Relaxed structures from a DFT study of the Si-terminated fluorite NiSi2(111) / 8 C atoms per nm² / Si-terminated fluorite NiSi2(111) junction

They can include metastable forms and reference structures, such as a clean host or a free molecule. Learned potentials proposed many of the starting structures, and made any amorphous part.

The stack (5 C, 42 Ni and 84 Si atoms), relaxed in r2SCAN under constraints:
131
Lattice="6.5966 0 0 -3.2983 9.5214 0 0 0 40" pbc="T T F"
Si 2.199 0 6.5
Si 5.497 1.904 6.5
Si 2.199 3.809 6.5
Si -1.099 5.713 6.5
Si 2.199 7.617 6.5
Ni 0 0 7.277
Ni 3.298 1.904 7.277
Ni 0 3.809 7.277
Ni 3.298 5.713 7.277
Ni 0 7.617 7.277
Si 4.398 0 8.055
Si 1.099 1.904 8.055
Si 4.398 3.809 8.055
Si 1.099 5.713 8.055
Si -2.199 7.617 8.055
Si 0 0 9.61
Si 3.298 1.904 9.61
Si 0 3.809 9.61
Si 3.298 5.713 9.61
Si 0 7.617 9.61
Ni 4.398 0 10.387
Ni 1.099 1.904 10.387
Ni 4.398 3.809 10.387
Ni 1.099 5.713 10.387
Ni -2.199 7.617 10.387
Si 2.199 0 11.165
Si 5.497 1.904 11.165
Si 2.199 3.809 11.165
Si -1.099 5.713 11.165
Si 2.199 7.617 11.165
Si 4.404 0.003 12.727
Si 1.101 1.903 12.708
Si 4.391 3.793 12.721
Si 1.103 5.737 12.727
Si -2.189 7.608 12.732
Ni 2.177 3.823 13.446
Ni 2.194 0.005 13.48
Ni 5.518 1.895 13.481
Ni -1.103 5.669 13.476
Ni 2.223 7.654 13.512
Si 3.297 1.915 14.24
Si -0.008 7.606 14.232
Si 3.292 5.712 14.283
Si 0.041 0.013 14.424
Si 0.009 3.796 14.359
Si 5.557 1.912 15.825
Si 2.195 3.797 15.794
Si 2.198 0.004 15.874
Si -1.101 5.689 15.859
Si 2.334 7.663 15.921
Ni 0.078 7.523 16.436
Ni 3.387 1.995 16.454
Ni 3.286 5.689 16.538
Ni 0.047 3.726 16.683
Ni 0.056 0.097 16.771
Si 4.325 0.005 17.116
Si 4.392 3.859 17.399
Si 1.119 5.706 17.403
C 0.677 2.448 18.485
Si 2.57 2.393 18.634
C 0.187 1.051 18.707
Si 3.219 5.807 18.849
Si 0.009 7.512 18.755
C 1.214 0.078 18.876
C 0.51 9.354 18.923
Si -0.186 3.958 19.06
C 2.558 0.609 19.257
Si -2.236 7.804 19.517
Ni 4.184 3.833 19.632
Ni 1.045 5.751 19.684
Si 5.299 0.463 19.799
Si 2.349 4.266 20.961
Si 2.429 0.612 21.243
Si 5.624 2.545 21.193
Si -0.73 6.158 21.154
Si 2.476 8.122 21.225
Ni -1.912 8.085 21.915
Ni 4.648 0.563 22.058
Ni 1.268 2.45 22.073
Ni 4.592 4.396 22.069
Ni 1.4 6.28 22.077
Si 0.268 0.499 22.743
Si 0.239 8.152 22.717
Si 3.498 2.479 22.751
Si 0.228 4.36 22.784
Si 3.548 6.243 22.797
Si 4.631 0.534 24.33
Si 1.315 2.435 24.331
Si 4.617 4.345 24.326
Si 1.341 6.235 24.322
Si -1.959 8.121 24.262
Ni 0.245 0.493 25.109
Ni 3.528 2.428 25.126
Ni 0.219 4.343 25.14
Ni 3.53 6.25 25.143
Ni 0.222 8.14 25.093
Si 2.432 0.522 25.885
Si 5.733 2.417 25.877
Si 2.426 4.334 25.882
Si -0.871 6.244 25.891
Si 2.42 8.143 25.886
Si 0.227 0.525 27.442
Si 3.525 2.43 27.442
Si 0.227 4.334 27.442
Si 3.525 6.238 27.442
Si 0.227 8.143 27.442
Ni 2.426 0.525 28.22
Ni 5.724 2.43 28.22
Ni 2.426 4.334 28.22
Ni -0.872 6.238 28.22
Ni 2.426 8.143 28.22
Si 4.625 0.525 28.997
Si 1.326 2.43 28.997
Si 4.625 4.334 28.997
Si 1.326 6.238 28.997
Si -1.972 8.143 28.997
Si 2.426 0.525 30.552
Si 5.724 2.43 30.552
Si 2.426 4.334 30.552
Si -0.872 6.238 30.552
Si 2.426 8.143 30.552
Ni 4.625 0.525 31.329
Ni 1.326 2.43 31.329
Ni 4.625 4.334 31.329
Ni 1.326 6.238 31.329
Ni -1.972 8.143 31.329
Si 0.227 0.525 32.107
Si 3.525 2.43 32.107
Si 0.227 4.334 32.107
Si 3.525 6.238 32.107
Si 0.227 8.143 32.107

The stack (5 C, 39 Ni and 78 Si atoms), relaxed in r2SCAN under constraints:
122
Lattice="6.5966 0 0 -3.2983 9.5214 0 0 0 40" pbc="T T F"
Si 2.199 0 6.5
Si 5.497 1.904 6.5
Si 2.199 3.809 6.5
Si -1.099 5.713 6.5
Si 2.199 7.617 6.5
Ni 0 0 7.277
Ni 3.298 1.904 7.277
Ni 0 3.809 7.277
Ni 3.298 5.713 7.277
Ni 0 7.617 7.277
Si 4.398 0 8.055
Si 1.099 1.904 8.055
Si 4.398 3.809 8.055
Si 1.099 5.713 8.055
Si -2.199 7.617 8.055
Si 0 0 9.61
Si 3.298 1.904 9.61
Si 0 3.809 9.61
Si 3.298 5.713 9.61
Si 0 7.617 9.61
Ni 4.398 0 10.387
Ni 1.099 1.904 10.387
Ni 4.398 3.809 10.387
Ni 1.099 5.713 10.387
Ni -2.199 7.617 10.387
Si 2.199 0 11.165
Si 5.497 1.904 11.165
Si 2.199 3.809 11.165
Si -1.099 5.713 11.165
Si 2.199 7.617 11.165
Si 4.359 0.007 12.735
Si 1.043 1.867 12.735
Si 4.384 3.79 12.718
Si 1.135 5.713 12.693
Si -2.197 7.623 12.726
Ni -0.986 5.718 13.382
Ni 2.156 3.746 13.505
Ni 2.184 7.646 13.502
Ni -1.153 9.492 13.535
Ni 5.42 1.913 13.561
Si 3.343 5.689 13.976
Si -0.052 3.819 14.314
Si 6.56 0.028 14.372
Si 3.201 1.816 14.382
Si -0.025 7.637 14.351
Si -0.872 5.775 15.744
Si 1.965 3.506 15.829
C 3.849 5.644 15.78
Si 5.26 2.023 15.933
Si 2.062 7.902 15.873
Si -1.287 9.39 16.014
C 3.428 4.448 16.632
C 3.037 6.543 16.556
Ni 6.402 0.229 16.681
Ni -0.143 3.828 16.725
Ni -0.013 7.605 16.704
Ni 3.121 1.731 16.774
C 4.398 3.38 16.99
C 2.712 5.54 17.547
Si 0.957 1.937 17.558
Si 0.972 9.47 17.553
Si 0.767 5.678 17.704
Si -0.317 7.613 19.028
Si 3.122 9.469 19.025
Si 3.093 1.926 19.086
Si -0.324 3.816 19.08
Si 3.074 5.705 19.379
Ni 0.852 1.922 19.877
Ni 0.872 9.502 19.871
Ni 4.153 3.769 20.048
Ni 0.782 5.722 20.021
Ni -2.443 7.643 20.018
Si 1.972 0.024 20.635
Si 5.273 1.865 20.647
Si 1.926 3.81 20.661
Si -1.372 5.714 20.718
Si 1.927 7.621 20.653
Si 4.149 0 22.201
Si 0.849 1.908 22.205
Si 4.15 3.794 22.288
Si 0.818 5.717 22.284
Si -2.453 7.63 22.269
Ni 1.961 0.023 23.014
Ni 5.258 1.882 23.022
Ni 1.933 3.811 23.025
Ni 1.932 7.623 23.021
Ni -1.374 5.715 23.07
Si 3.053 1.911 23.793
Si -0.26 3.802 23.795
Si 3.028 5.717 23.794
Si -0.262 7.628 23.795
Si 3.054 9.516 23.793
Si 1.942 0.001 25.352
Si 5.24 1.906 25.352
Si 1.942 3.81 25.352
Si -1.356 5.714 25.352
Si 1.942 7.618 25.352
Ni 6.34 0.001 26.13
Ni 3.042 1.906 26.13
Ni -0.257 3.81 26.13
Ni 3.042 5.714 26.13
Ni -0.257 7.618 26.13
Si 4.141 0.001 26.907
Si 0.843 1.906 26.907
Si 4.141 3.81 26.907
Si 0.843 5.714 26.907
Si -2.456 7.618 26.907
Si 6.34 0.001 28.462
Si 3.042 1.906 28.462
Si -0.257 3.81 28.462
Si 3.042 5.714 28.462
Si -0.257 7.618 28.462
Ni 4.141 0.001 29.24
Ni 0.843 1.906 29.24
Ni 4.141 3.81 29.24
Ni 0.843 5.714 29.24
Ni -2.456 7.618 29.24
Si 1.942 0.001 30.017
Si 5.24 1.906 30.017
Si 1.942 3.81 30.017
Si -1.356 5.714 30.017
Si 1.942 7.618 30.017

The stack (5 C, 39 Ni and 78 Si atoms), relaxed in r2SCAN under constraints:
122
Lattice="6.5966 0 0 -3.2983 9.5214 0 0 0 40" pbc="T T F"
Si 2.199 0 6.5
Si 5.497 1.904 6.5
Si 2.199 3.809 6.5
Si -1.099 5.713 6.5
Si 2.199 7.617 6.5
Ni 0 0 7.277
Ni 3.298 1.904 7.277
Ni 0 3.809 7.277
Ni 3.298 5.713 7.277
Ni 0 7.617 7.277
Si 4.398 0 8.055
Si 1.099 1.904 8.055
Si 4.398 3.809 8.055
Si 1.099 5.713 8.055
Si -2.199 7.617 8.055
Si 0 0 9.61
Si 3.298 1.904 9.61
Si 0 3.809 9.61
Si 3.298 5.713 9.61
Si 0 7.617 9.61
Ni 4.398 0 10.387
Ni 1.099 1.904 10.387
Ni 4.398 3.809 10.387
Ni 1.099 5.713 10.387
Ni -2.199 7.617 10.387
Si 2.199 0 11.165
Si 5.497 1.904 11.165
Si 2.199 3.809 11.165
Si -1.099 5.713 11.165
Si 2.199 7.617 11.165
Si 4.379 0.009 12.718
Si 1.118 1.893 12.729
Si 4.438 3.801 12.708
Si 1.13 5.701 12.718
Si -2.226 7.635 12.708
Ni 5.507 1.881 13.533
Ni 2.283 3.786 13.507
Ni -1.119 5.764 13.452
Ni 2.172 7.644 13.482
Ni -1.119 9.51 13.509
Si 0.082 3.808 14.142
Si 3.289 5.745 14.27
Si -0.022 7.618 14.29
Si 3.296 9.494 14.333
Si 3.273 1.843 14.356
Si -0.621 5.444 15.693
Si 2.061 7.649 15.835
Si 5.3 1.735 15.874
Si 2.738 3.836 15.887
Si -1.198 9.357 15.853
C 2.757 5.959 16.191
C 4.514 4.449 16.514
Ni -0.052 7.505 16.612
Ni 3.136 1.628 16.675
Ni 3.234 9.424 16.695
C -1.128 3.381 16.799
Ni 1.181 5.114 17.068
C 3.829 5.681 17.203
C 0.096 3.413 17.496
Si -2.085 7.512 17.544
Si 1.043 9.379 17.489
Si 1.09 1.785 17.559
Si 3.359 1.859 19.001
Si 0.087 7.417 18.951
Si -3.252 9.426 19.034
Si 3.351 5.517 19.093
Si 0.042 3.741 19.307
Ni -2.125 7.542 19.846
Ni 1.162 9.385 19.801
Ni 1.171 1.756 19.918
Ni 1.178 5.63 19.907
Ni 4.427 3.683 20.017
Si 5.535 1.775 20.608
Si 2.241 3.688 20.625
Si -1.062 5.623 20.585
Si 2.274 7.503 20.589
Si -0.997 9.404 20.603
Si 1.167 9.391 22.138
Si 1.168 1.766 22.201
Si 4.449 3.681 22.248
Si 1.167 5.611 22.184
Si -2.124 7.519 22.155
Ni -1.037 5.61 22.949
Ni 5.563 1.76 22.962
Ni 2.236 3.689 22.979
Ni 2.28 7.511 22.952
Ni -1.009 9.397 22.961
Si 3.365 1.784 23.73
Si 0.048 3.69 23.723
Si 3.359 5.599 23.722
Si 0.08 7.496 23.729
Si -3.216 9.398 23.733
Si 5.566 1.785 25.284
Si 2.267 3.689 25.284
Si -1.031 5.594 25.284
Si 2.267 7.498 25.284
Si -1.031 9.402 25.284
Ni 3.367 1.785 26.061
Ni 0.068 3.689 26.061
Ni 3.367 5.594 26.061
Ni 0.068 7.498 26.061
Ni -3.23 9.402 26.061
Si 1.168 1.785 26.839
Si 4.466 3.689 26.839
Si 1.168 5.594 26.839
Si -2.13 7.498 26.839
Si 1.168 9.402 26.839
Si 3.367 1.785 28.393
Si 0.068 3.689 28.393
Si 3.367 5.594 28.393
Si 0.068 7.498 28.393
Si -3.23 9.402 28.393
Ni 1.168 1.785 29.171
Ni 4.466 3.689 29.171
Ni 1.168 5.594 29.171
Ni -2.13 7.498 29.171
Ni 1.168 9.402 29.171
Si 5.566 1.785 29.948
Si 2.267 3.689 29.948
Si -1.031 5.594 29.948
Si 2.267 7.498 29.948
Si -1.031 9.402 29.948

The stack (5 C, 38 Ni and 76 Si atoms), relaxed in r2SCAN under constraints:
119
Lattice="6.5966 0 0 -3.2983 9.5214 0 0 0 40" pbc="T T F"
Si 2.199 0 6.5
Si 5.497 1.904 6.5
Si 2.199 3.809 6.5
Si -1.099 5.713 6.5
Si 2.199 7.617 6.5
Ni 0 0 7.277
Ni 3.298 1.904 7.277
Ni 0 3.809 7.277
Ni 3.298 5.713 7.277
Ni 0 7.617 7.277
Si 4.398 0 8.055
Si 1.099 1.904 8.055
Si 4.398 3.809 8.055
Si 1.099 5.713 8.055
Si -2.199 7.617 8.055
Si 0 0 9.61
Si 3.298 1.904 9.61
Si 0 3.809 9.61
Si 3.298 5.713 9.61
Si 0 7.617 9.61
Ni 4.398 0 10.387
Ni 1.099 1.904 10.387
Ni 4.398 3.809 10.387
Ni 1.099 5.713 10.387
Ni -2.199 7.617 10.387
Si 2.199 0 11.165
Si 5.497 1.904 11.165
Si 2.199 3.809 11.165
Si -1.099 5.713 11.165
Si 2.199 7.617 11.165
Si 4.406 0.031 12.736
Si 1.094 1.904 12.721
Si 4.403 3.798 12.748
Si 1.083 5.709 12.72
Si -2.183 7.609 12.729
Ni 2.173 3.806 13.448
Ni 2.19 7.615 13.411
Ni 2.198 0.001 13.452
Ni 5.522 1.923 13.572
Ni -1.071 5.7 13.558
Si 3.314 5.699 14.119
Si 3.269 1.943 14.277
Si 0.022 3.797 14.311
Si 0.017 7.645 14.264
Si 3.307 9.48 14.257
Si 2.145 0.141 15.825
Si 2.118 7.458 15.777
Si 5.498 1.816 15.981
Si 2.16 3.975 15.954
Si -0.768 5.725 16.027
C 2.949 5.72 15.965
C 0.242 4.11 16.231
Ni 3.27 2.016 16.496
Ni 0.032 7.782 16.487
Ni 3.236 9.327 16.489
C 4.113 5.868 16.878
C -0.284 3.137 17.184
Si 4.369 0.089 17.254
Si -2.046 7.709 17.297
C -0.206 3.069 18.55
Si 3.403 1.952 18.726
Si 3.64 5.664 18.727
Si 0.241 7.553 18.73
Si -3.118 9.507 18.75
Ni 4.571 0.02 19.547
Ni 1.226 1.96 19.468
Ni 4.747 3.766 19.464
Ni 1.452 5.774 19.538
Ni -1.952 7.65 19.593
Si 2.385 0.07 20.226
Si 5.697 1.89 20.185
Si 2.458 3.826 20.158
Si -0.793 5.693 20.174
Si 2.437 7.663 20.232
Si 4.64 3.844 21.745
Si 4.6 0.019 21.826
Si 1.303 1.961 21.756
Si 1.331 5.724 21.778
Si -1.973 7.645 21.837
Ni 2.401 0.057 22.576
Ni 5.711 1.937 22.559
Ni 2.448 3.831 22.558
Ni -0.874 5.737 22.57
Ni 2.413 7.648 22.585
Si 0.215 0.04 23.332
Si 3.525 1.944 23.337
Si 0.233 3.835 23.319
Si 3.524 5.739 23.331
Si 0.211 7.65 23.331
Si 2.424 0.038 24.889
Si 5.722 1.943 24.889
Si 2.424 3.847 24.889
Si -0.875 5.751 24.889
Si 2.424 7.655 24.889
Ni 0.225 0.038 25.666
Ni 3.523 1.943 25.666
Ni 0.225 3.847 25.666
Ni 3.523 5.751 25.666
Ni 0.225 7.655 25.666
Si 4.622 0.038 26.444
Si 1.324 1.943 26.444
Si 4.622 3.847 26.444
Si 1.324 5.751 26.444
Si -1.974 7.655 26.444
Si 0.225 0.038 27.999
Si 3.523 1.943 27.999
Si 0.225 3.847 27.999
Si 3.523 5.751 27.999
Si 0.225 7.655 27.999
Ni 4.622 0.038 28.776
Ni 1.324 1.943 28.776
Ni 4.622 3.847 28.776
Ni 1.324 5.751 28.776
Ni -1.974 7.655 28.776
Si 2.424 0.038 29.553
Si 5.722 1.943 29.553
Si 2.424 3.847 29.553
Si -0.875 5.751 29.553
Si 2.424 7.655 29.553

The stack (5 C, 40 Ni and 80 Si atoms), relaxed in r2SCAN under constraints:
125
Lattice="6.5966 0 0 -3.2983 9.5214 0 0 0 40" pbc="T T F"
Si 2.199 0 6.5
Si 5.497 1.904 6.5
Si 2.199 3.809 6.5
Si -1.099 5.713 6.5
Si 2.199 7.617 6.5
Ni 0 0 7.277
Ni 3.298 1.904 7.277
Ni 0 3.809 7.277
Ni 3.298 5.713 7.277
Ni 0 7.617 7.277
Si 4.398 0 8.055
Si 1.099 1.904 8.055
Si 4.398 3.809 8.055
Si 1.099 5.713 8.055
Si -2.199 7.617 8.055
Si 0 0 9.61
Si 3.298 1.904 9.61
Si 0 3.809 9.61
Si 3.298 5.713 9.61
Si 0 7.617 9.61
Ni 4.398 0 10.387
Ni 1.099 1.904 10.387
Ni 4.398 3.809 10.387
Ni 1.099 5.713 10.387
Ni -2.199 7.617 10.387
Si 2.199 0 11.165
Si 5.497 1.904 11.165
Si 2.199 3.809 11.165
Si -1.099 5.713 11.165
Si 2.199 7.617 11.165
Si 1.119 1.913 12.726
Si 4.403 3.816 12.725
Si 1.101 5.713 12.726
Si -2.209 7.619 12.728
Si 1.098 9.515 12.726
Ni 5.515 1.901 13.44
Ni 2.212 3.825 13.51
Ni -1.099 5.725 13.469
Ni 2.186 7.606 13.493
Ni -1.103 9.52 13.482
Si -0.004 3.811 14.249
Si 6.581 0.003 14.27
Si 3.327 1.906 14.27
Si -0.017 7.613 14.321
Si 3.319 5.723 14.353
Si 5.496 1.92 15.819
Si 2.311 3.835 15.92
Si -1.111 5.72 15.857
Si 2.194 7.646 15.874
Si -1.099 9.497 15.857
Ni 0.031 3.818 16.446
Ni 3.352 1.842 16.52
Ni 3.261 9.498 16.516
Ni 3.346 5.823 16.649
Ni -0.033 7.643 16.602
Si 1.145 1.843 17.117
Si 1.12 5.757 17.185
Si 1.115 9.482 17.467
Si -2.22 7.715 17.552
C -0.736 4.248 18.633
Si 3.986 2.309 18.68
C 0.626 4.842 18.774
Si 4.235 5.254 18.807
C -0.894 2.896 19.07
C 1.611 3.785 19.174
C 2.996 3.861 19.153
Si 0.774 2.079 19.401
Si -2.709 8.003 19.988
Si 3.856 0.331 20.066
Si 0.575 6.033 20.333
Ni 1.624 0.452 20.841
Ni -1.659 6.144 20.947
Ni 1.663 7.994 20.897
Ni 4.976 2.302 20.972
Ni 1.837 4.178 21.125
Si 6.057 0.38 21.594
Si -0.59 8.059 21.579
Si -0.519 4.212 21.729
Si 2.8 6.148 21.687
Si 2.799 2.238 21.779
Si 1.672 0.401 23.163
Si 4.972 2.295 23.223
Si -1.625 6.085 23.219
Si 1.692 7.999 23.182
Si 1.699 4.165 23.309
Ni 6.08 0.378 24.008
Ni -0.519 8.015 23.989
Ni 2.793 2.25 24.115
Ni -0.513 4.196 24.076
Ni 2.777 6.113 24.072
Si 3.894 0.361 24.813
Si 0.581 2.272 24.81
Si 3.881 4.194 24.811
Si 0.576 6.118 24.797
Si -2.709 8.009 24.791
Si 6.083 0.385 26.367
Si 2.784 2.289 26.367
Si -0.514 4.194 26.367
Si 2.784 6.098 26.367
Si -0.514 8.002 26.367
Ni 3.884 0.385 27.144
Ni 0.586 2.289 27.144
Ni 3.884 4.194 27.144
Ni 0.586 6.098 27.144
Ni -2.713 8.002 27.144
Si 1.685 0.385 27.922
Si 4.983 2.289 27.922
Si 1.685 4.194 27.922
Si -1.613 6.098 27.922
Si 1.685 8.002 27.922
Si 3.884 0.385 29.477
Si 0.586 2.289 29.477
Si 3.884 4.194 29.477
Si 0.586 6.098 29.477
Si -2.713 8.002 29.477
Ni 1.685 0.385 30.254
Ni 4.983 2.289 30.254
Ni 1.685 4.194 30.254
Ni -1.613 6.098 30.254
Ni 1.685 8.002 30.254
Si 6.083 0.385 31.031
Si 2.784 2.289 31.031
Si -0.514 4.194 31.031
Si 2.784 6.098 31.031
Si -0.514 8.002 31.031

One of the parted halves (5 C, 19 Ni and 38 Si atoms), relaxed in r2SCAN with the first 30 atoms held:
62
Lattice="6.5966 0 0 -3.2983 9.5214 0 0 0 40" pbc="T T F"
Si 2.199 0 6.5
Si 5.497 1.904 6.5
Si 2.199 3.809 6.5
Si -1.099 5.713 6.5
Si 2.199 7.617 6.5
Ni 0 0 7.277
Ni 3.298 1.904 7.277
Ni 0 3.809 7.277
Ni 3.298 5.713 7.277
Ni 0 7.617 7.277
Si 4.398 0 8.055
Si 1.099 1.904 8.055
Si 4.398 3.809 8.055
Si 1.099 5.713 8.055
Si -2.199 7.617 8.055
Si 0 0 9.61
Si 3.298 1.904 9.61
Si 0 3.809 9.61
Si 3.298 5.713 9.61
Si 0 7.617 9.61
Ni 4.398 0 10.387
Ni 1.099 1.904 10.387
Ni 4.398 3.809 10.387
Ni 1.099 5.713 10.387
Ni -2.199 7.617 10.387
Si 2.199 0 11.165
Si 5.497 1.904 11.165
Si 2.199 3.809 11.165
Si -1.099 5.713 11.165
Si 2.199 7.617 11.165
Si 4.374 3.799 12.729
Si 1.097 5.729 12.734
Si -2.203 7.649 12.709
Si 1.084 9.502 12.713
Si 1.098 1.881 12.758
Ni 5.457 1.869 13.438
Ni -1.113 5.766 13.411
Ni 2.209 7.645 13.491
Ni -1.094 9.489 13.528
Ni 2.197 3.806 13.55
Si -0.081 3.821 14.138
Si 3.291 5.722 14.194
Si 0.039 7.603 14.34
Si 0.028 0.014 14.364
Si 3.296 1.849 14.359
Si 5.404 1.849 15.828
Si -1.122 5.918 15.802
Si 2.127 3.585 15.904
Si 2.529 7.664 15.938
Si -1.018 9.188 16.049
C 3.559 6.031 16.075
Ni -0.18 3.864 16.284
Ni 0.106 0.159 16.613
Ni 3.18 1.686 16.605
Ni 0.393 7.399 16.588
C 3.069 4.93 17.026
Si 1.211 9.462 17.368
Si 0.923 2.166 17.539
Si 1.121 5.434 17.587
C 4.152 4.425 17.81
C -1.252 4.135 18.116
C 0.135 3.888 18.231

One of the parted halves (20 Ni and 40 Si atoms), relaxed in r2SCAN with the first 30 atoms held:
60
Lattice="6.5966 0 0 -3.2983 9.5214 0 0 0 40" pbc="T T F"
Si 2.343 0.091 25.432
Si 5.641 1.995 25.432
Si 2.343 3.9 25.432
Si -0.956 5.804 25.432
Si 2.343 7.708 25.432
Ni 0.144 0.091 26.21
Ni 3.442 1.995 26.21
Ni 0.144 3.9 26.21
Ni 3.442 5.804 26.21
Ni 0.144 7.708 26.21
Si 4.542 0.091 26.987
Si 1.243 1.995 26.987
Si 4.542 3.9 26.987
Si 1.243 5.804 26.987
Si -2.055 7.708 26.987
Si 0.144 0.091 28.542
Si 3.442 1.995 28.542
Si 0.144 3.9 28.542
Si 3.442 5.804 28.542
Si 0.144 7.708 28.542
Ni 4.542 0.091 29.319
Ni 1.243 1.995 29.319
Ni 4.542 3.9 29.319
Ni 1.243 5.804 29.319
Ni -2.055 7.708 29.319
Si 2.343 0.091 30.097
Si 5.641 1.995 30.097
Si 2.343 3.9 30.097
Si -0.956 5.804 30.097
Si 2.343 7.708 30.097
Si 0.138 0.087 19.329
Si 3.437 1.991 19.33
Si 0.138 3.895 19.329
Si 3.437 5.8 19.33
Si 0.138 7.704 19.33
Ni 4.537 0.085 20.036
Ni 1.239 1.99 20.036
Ni 4.537 3.894 20.036
Ni 1.239 5.799 20.035
Ni -2.06 7.703 20.035
Si 2.338 0.086 20.735
Si 5.637 1.99 20.735
Si 2.338 3.894 20.735
Si -0.96 5.798 20.735
Si 2.338 7.703 20.735
Si 4.538 0.089 22.318
Si 1.239 1.993 22.319
Si 4.537 3.897 22.318
Si 1.239 5.802 22.318
Si -2.059 7.706 22.318
Ni 2.34 0.089 23.101
Ni 5.638 1.993 23.101
Ni 2.339 3.898 23.101
Ni -0.959 5.802 23.101
Ni 2.34 7.706 23.101
Si 0.141 0.089 23.881
Si 3.439 1.994 23.881
Si 0.14 3.898 23.881
Si 3.439 5.801 23.881
Si 0.141 7.706 23.881

One of the parted halves (1 C, 19 Ni and 37 Si atoms), relaxed in r2SCAN with the first 30 atoms held:
57
Lattice="6.5966 0 0 -3.2983 9.5214 0 0 0 40" pbc="T T F"
Si 2.199 0 6.5
Si 5.497 1.904 6.5
Si 2.199 3.809 6.5
Si -1.099 5.713 6.5
Si 2.199 7.617 6.5
Ni 0 0 7.277
Ni 3.298 1.904 7.277
Ni 0 3.809 7.277
Ni 3.298 5.713 7.277
Ni 0 7.617 7.277
Si 4.398 0 8.055
Si 1.099 1.904 8.055
Si 4.398 3.809 8.055
Si 1.099 5.713 8.055
Si -2.199 7.617 8.055
Si 0 0 9.61
Si 3.298 1.904 9.61
Si 0 3.809 9.61
Si 3.298 5.713 9.61
Si 0 7.617 9.61
Ni 4.398 0 10.387
Ni 1.099 1.904 10.387
Ni 4.398 3.809 10.387
Ni 1.099 5.713 10.387
Ni -2.199 7.617 10.387
Si 2.199 0 11.165
Si 5.497 1.904 11.165
Si 2.199 3.809 11.165
Si -1.099 5.713 11.165
Si 2.199 7.617 11.165
Si 4.398 0 12.747
Si 1.1 1.903 12.746
Si 4.41 3.786 12.727
Si 1.08 5.712 12.722
Si -2.187 7.639 12.728
Ni -1.105 5.712 13.444
Ni 2.209 0.002 13.509
Ni 5.506 1.901 13.507
Ni 2.196 3.803 13.452
Ni 2.197 7.621 13.452
Si 3.294 5.711 14.103
Si 3.304 1.942 14.323
Si -0.001 3.856 14.299
Si -0.001 7.568 14.299
Si 3.304 9.484 14.323
Si 2.293 4.006 15.918
Si 2.292 7.419 15.917
Si 5.503 1.945 15.954
Si -1.308 5.713 15.981
C 3.283 5.712 15.978
Si -1.095 9.481 15.956
Ni 3.288 1.948 16.517
Ni 0.032 3.855 16.465
Ni 0.031 7.57 16.464
Ni 3.287 9.477 16.515
Si 1.104 1.937 17.245
Si 1.104 9.488 17.24

One of the parted halves (4 C, 20 Ni and 41 Si atoms), relaxed in r2SCAN with the first 30 atoms held:
65
Lattice="6.5966 0 0 -3.2983 9.5214 0 0 0 40" pbc="T T F"
Si 2.343 0.091 25.432
Si 5.641 1.995 25.432
Si 2.343 3.9 25.432
Si -0.956 5.804 25.432
Si 2.343 7.708 25.432
Ni 0.144 0.091 26.21
Ni 3.442 1.995 26.21
Ni 0.144 3.9 26.21
Ni 3.442 5.804 26.21
Ni 0.144 7.708 26.21
Si 4.542 0.091 26.987
Si 1.243 1.995 26.987
Si 4.542 3.9 26.987
Si 1.243 5.804 26.987
Si -2.055 7.708 26.987
Si 0.144 0.091 28.542
Si 3.442 1.995 28.542
Si 0.144 3.9 28.542
Si 3.442 5.804 28.542
Si 0.144 7.708 28.542
Ni 4.542 0.091 29.319
Ni 1.243 1.995 29.319
Ni 4.542 3.9 29.319
Ni 1.243 5.804 29.319
Ni -2.055 7.708 29.319
Si 2.343 0.091 30.097
Si 5.641 1.995 30.097
Si 2.343 3.9 30.097
Si -0.956 5.804 30.097
Si 2.343 7.708 30.097
C 4.087 5.291 16.85
C -1.284 4.965 16.957
C -0.071 4.67 17.401
C 2.998 5.712 17.503
Si 1.218 5.976 17.769
Si 0.061 3.916 19.162
Si 0.173 7.694 19.173
Si 0.133 0.089 19.273
Si 3.432 2.016 19.281
Si 3.426 5.78 19.356
Ni 4.515 0.075 20.012
Ni 1.205 2.024 19.975
Ni -2.05 7.712 20.028
Ni 4.525 3.883 20.119
Ni 1.226 5.773 20.115
Si 2.314 0.121 20.708
Si 5.619 1.966 20.723
Si 2.323 3.874 20.74
Si -0.958 5.806 20.73
Si 2.322 7.718 20.724
Si 4.533 0.089 22.297
Si 1.225 2.001 22.273
Si -2.047 7.711 22.298
Si 4.536 3.891 22.355
Si 1.237 5.792 22.363
Ni 2.332 0.105 23.097
Ni 5.64 1.98 23.115
Ni 2.337 3.885 23.126
Ni -0.962 5.809 23.123
Ni 2.347 7.709 23.099
Si 0.143 0.087 23.878
Si 3.441 1.989 23.878
Si 0.137 3.892 23.874
Si 3.437 5.803 23.87
Si 0.139 7.718 23.867

One of the parted halves (5 C, 19 Ni and 39 Si atoms), relaxed in r2SCAN with the first 30 atoms held:
63
Lattice="6.5966 0 0 -3.2983 9.5214 0 0 0 40" pbc="T T F"
Si 2.199 0 6.5
Si 5.497 1.904 6.5
Si 2.199 3.809 6.5
Si -1.099 5.713 6.5
Si 2.199 7.617 6.5
Ni 0 0 7.277
Ni 3.298 1.904 7.277
Ni 0 3.809 7.277
Ni 3.298 5.713 7.277
Ni 0 7.617 7.277
Si 4.398 0 8.055
Si 1.099 1.904 8.055
Si 4.398 3.809 8.055
Si 1.099 5.713 8.055
Si -2.199 7.617 8.055
Si 0 0 9.61
Si 3.298 1.904 9.61
Si 0 3.809 9.61
Si 3.298 5.713 9.61
Si 0 7.617 9.61
Ni 4.398 0 10.387
Ni 1.099 1.904 10.387
Ni 4.398 3.809 10.387
Ni 1.099 5.713 10.387
Ni -2.199 7.617 10.387
Si 2.199 0 11.165
Si 5.497 1.904 11.165
Si 2.199 3.809 11.165
Si -1.099 5.713 11.165
Si 2.199 7.617 11.165
Si 1.074 1.895 12.711
Si 4.396 3.844 12.719
Si 1.086 9.455 12.746
Si 1.093 5.772 12.767
Si -2.197 7.649 12.793
Ni 5.491 1.865 13.393
Ni -1.096 5.753 13.409
Ni 2.179 0.01 13.523
Ni 2.195 3.856 13.454
Ni 2.215 7.631 13.549
Si 3.302 1.936 14.029
Si -0.053 3.836 14.116
Si 3.339 5.699 14.26
Si -3.29 9.52 14.448
Si -0.008 7.586 14.456
Si 5.113 1.641 15.749
Si 1.851 3.316 15.738
Ni 2.717 1.156 15.962
Si 2.316 7.493 16.01
Ni -0.379 3.598 16.248
C 3.332 5.827 16.184
Ni 6.375 0.034 16.82
Si -1.498 5.865 16.794
Ni 0.181 7.228 16.764
C 2.734 4.62 16.922
Si -1.439 8.736 16.929
Si 4.095 0.045 17.531
Si 0.93 5.164 17.544
C 3.695 3.787 17.715
C 5.019 4.29 17.833
Si 0.507 2.049 17.876
Si 2.922 2.07 18.095
C -0.246 3.788 18.215
